Relaxed structures: P63/mmc MoS2(0001) on C2/c Ta2O5(100)

6 cells of MoS2(0001) on 2 of Ta2O5(100), with [1-100] along [001]; the film is strained by +1.6% and +0.2% in the plane and +0.1% along its normal. The learned potential PET-MAD placed the film on the substrate, for up to three pairs of terminations. DFT then relaxed up to 6 Å on each side of the interface, with the rest of the substrate held and the rest of the film rigid, and the same atoms of each slab alone.

The interface (24 Mo, 60 O, 48 S and 24 Ta atoms), relaxed in r2SCAN+rVV10:
156
Lattice="0 5.5109 0 -9.6756 0 0 0 0 56" pbc="T T F"
O -4.986 2.388 7.147
O -0.148 2.388 7.147
O -9.538 5.141 7.149
O -4.7 5.141 7.149
Ta -5.921 0.892 7.955
Ta -1.083 0.892 7.955
O -7.406 2.119 7.962
O -2.568 2.119 7.962
Ta -8.602 3.646 7.956
Ta -3.764 3.646 7.956
O -7.12 4.876 7.961
O -2.282 4.876 7.961
O -5.333 0.986 9.75
O -0.495 0.986 9.75
O -9.184 3.737 9.752
O -4.346 3.737 9.752
O -7.536 0.108 11.09
O -2.699 0.108 11.09
O -6.977 2.864 11.089
O -2.139 2.864 11.089
Ta -6.031 1.339 11.484
Ta -1.194 1.339 11.484
Ta -8.48 4.095 11.484
Ta -3.643 4.095 11.484
O -9.328 2.291 12.298
O -4.49 2.291 12.298
O -5.186 5.046 12.298
O -0.348 5.046 12.298
O -6.909 1.221 13.402
O -2.071 1.221 13.402
O -7.604 3.976 13.402
O -2.767 3.976 13.402
Ta -8.444 2.188 14.219
Ta -3.607 2.188 14.219
Ta -6.069 4.943 14.219
Ta -1.231 4.943 14.219
O -9.402 0.659 14.605
O -4.565 0.659 14.605
O -5.111 3.414 14.605
O -0.273 3.414 14.605
O -7.717 2.548 15.95
O -2.879 2.548 15.95
O -6.797 5.304 15.95
O -1.959 5.304 15.95
O -5.111 1.682 17.295
O -0.273 1.682 17.295
O -9.402 4.437 17.295
O -4.565 4.437 17.295
Ta -6.069 0.153 17.681
Ta -1.231 0.153 17.681
Ta -8.444 2.908 17.681
Ta -3.607 2.908 17.681
O -7.604 1.12 18.498
O -2.767 1.12 18.498
O -6.909 3.876 18.498
O -2.071 3.876 18.498
O -5.188 0.053 19.605
O -0.351 0.055 19.606
O -9.325 2.81 19.606
O -4.487 2.809 19.605
Ta -8.484 1.014 20.421
Ta -3.644 1.012 20.414
Ta -6.031 3.768 20.416
Ta -1.192 3.769 20.419
O -6.976 2.238 20.806
O -2.137 2.239 20.808
O -7.539 4.994 20.806
O -2.7 4.993 20.808
O -4.348 1.36 22.145
O -9.179 1.37 22.158
O -5.337 4.116 22.152
O -0.49 4.125 22.153
O -7.092 0.254 23.889
O -2.251 0.257 23.914
Ta -8.588 1.473 23.949
Ta -3.754 1.47 23.933
O -7.427 3.014 23.929
O -2.585 3.007 23.876
Ta -5.923 4.226 23.944
Ta -1.09 4.227 23.94
O -5.021 2.674 24.709
O -0.178 2.706 24.734
O -4.65 5.43 24.71
O -9.508 5.462 24.733
S -7.346 1.412 27.309
S -4.067 1.409 27.327
S -0.877 1.404 27.349
S -5.738 4.164 27.321
S -2.461 4.168 27.312
S -8.933 4.16 27.351
Mo -5.712 0.499 28.849
Mo -8.939 0.49 28.886
Mo -2.479 0.491 28.884
Mo -7.329 3.247 28.881
Mo -0.869 3.245 28.887
Mo -4.095 3.254 28.85
S -7.313 1.402 30.414
S -4.106 1.417 30.404
S -0.873 1.404 30.436
S -8.933 4.16 30.435
S -5.704 4.173 30.401
S -2.495 4.157 30.417
S -8.933 2.304 33.549
S -5.708 2.304 33.549
S -2.483 2.304 33.549
S -7.321 5.059 33.549
S -4.095 5.059 33.549
S -0.87 5.059 33.549
Mo -8.933 0.464 35.098
Mo -5.708 0.464 35.098
Mo -2.483 0.464 35.098
Mo -7.321 3.22 35.098
Mo -4.095 3.22 35.098
Mo -0.87 3.22 35.098
S -8.934 2.304 36.647
S -5.708 2.304 36.647
S -2.483 2.304 36.647
S -7.321 5.059 36.647
S -4.096 5.059 36.647
S -0.87 5.059 36.647
S -8.934 0.466 39.756
S -5.709 0.466 39.756
S -2.484 0.466 39.756
S -7.322 3.221 39.756
S -4.097 3.221 39.756
S -0.871 3.221 39.756
Mo -8.934 2.306 41.305
Mo -5.709 2.306 41.305
Mo -2.484 2.306 41.305
Mo -7.322 5.062 41.305
Mo -4.096 5.062 41.305
Mo -0.871 5.062 41.305
S -8.934 0.466 42.854
S -5.709 0.466 42.854
S -2.484 0.466 42.854
S -7.322 3.221 42.854
S -4.097 3.221 42.854
S -0.872 3.221 42.854
S -8.937 2.299 45.899
S -5.711 2.299 45.899
S -2.486 2.299 45.899
S -7.324 5.054 45.899
S -4.099 5.054 45.899
S -0.874 5.054 45.899
Mo -8.937 0.456 47.448
Mo -5.712 0.456 47.448
Mo -2.486 0.456 47.448
Mo -7.324 3.212 47.448
Mo -4.099 3.212 47.448
Mo -0.874 3.212 47.448
S -8.936 2.298 48.997
S -5.711 2.298 48.997
S -2.486 2.298 48.997
S -7.323 5.053 48.997
S -4.098 5.053 48.997
S -0.873 5.053 48.997

The strained slab of P63/mmc MoS2(0001) alone (24 Mo and 48 S atoms), relaxed in r2SCAN+rVV10:
72
Lattice="0 5.5109 0 -9.6756 0 0 0 0 35.84" pbc="T T F"
S -7.325 1.404 7.108
S -4.1 1.405 7.108
S -0.874 1.405 7.108
S -8.937 4.16 7.108
S -5.712 4.16 7.108
S -2.487 4.16 7.108
Mo -8.937 0.49 8.653
Mo -5.712 0.49 8.653
Mo -2.487 0.49 8.653
Mo -7.325 3.245 8.653
Mo -4.1 3.245 8.653
Mo -0.874 3.245 8.653
S -7.325 1.404 10.197
S -4.1 1.404 10.196
S -0.874 1.404 10.197
S -8.937 4.16 10.197
S -5.712 4.16 10.197
S -2.487 4.16 10.196
S -8.936 2.323 13.256
S -5.711 2.323 13.256
S -2.486 2.323 13.256
S -7.324 5.079 13.256
S -4.098 5.079 13.256
S -0.873 5.079 13.256
Mo -8.936 0.483 14.805
Mo -5.711 0.483 14.805
Mo -2.486 0.483 14.805
Mo -7.324 3.239 14.805
Mo -4.098 3.239 14.805
Mo -0.873 3.239 14.805
S -8.937 2.323 16.354
S -5.711 2.323 16.354
S -2.486 2.323 16.354
S -7.324 5.079 16.354
S -4.099 5.079 16.354
S -0.874 5.079 16.354
S -8.938 0.485 19.462
S -5.712 0.485 19.462
S -2.487 0.485 19.462
S -7.325 3.241 19.462
S -4.1 3.241 19.462
S -0.875 3.241 19.462
Mo -8.937 2.325 21.012
Mo -5.712 2.325 21.012
Mo -2.487 2.325 21.012
Mo -7.325 5.081 21.012
Mo -4.1 5.081 21.012
Mo -0.874 5.081 21.012
S -8.938 0.485 22.561
S -5.712 0.485 22.561
S -2.487 0.485 22.561
S -7.325 3.24 22.561
S -4.1 3.24 22.561
S -0.875 3.24 22.561
S -8.94 2.318 25.606
S -5.715 2.318 25.606
S -2.489 2.318 25.606
S -7.327 5.073 25.606
S -4.102 5.073 25.606
S -0.877 5.073 25.606
Mo -8.94 0.475 27.155
Mo -5.715 0.475 27.155
Mo -2.49 0.475 27.155
Mo -7.327 3.231 27.155
Mo -4.102 3.231 27.155
Mo -0.877 3.231 27.155
S -8.939 2.317 28.704
S -5.714 2.317 28.704
S -2.489 2.317 28.704
S -7.327 5.072 28.704
S -4.101 5.072 28.704
S -0.876 5.072 28.704
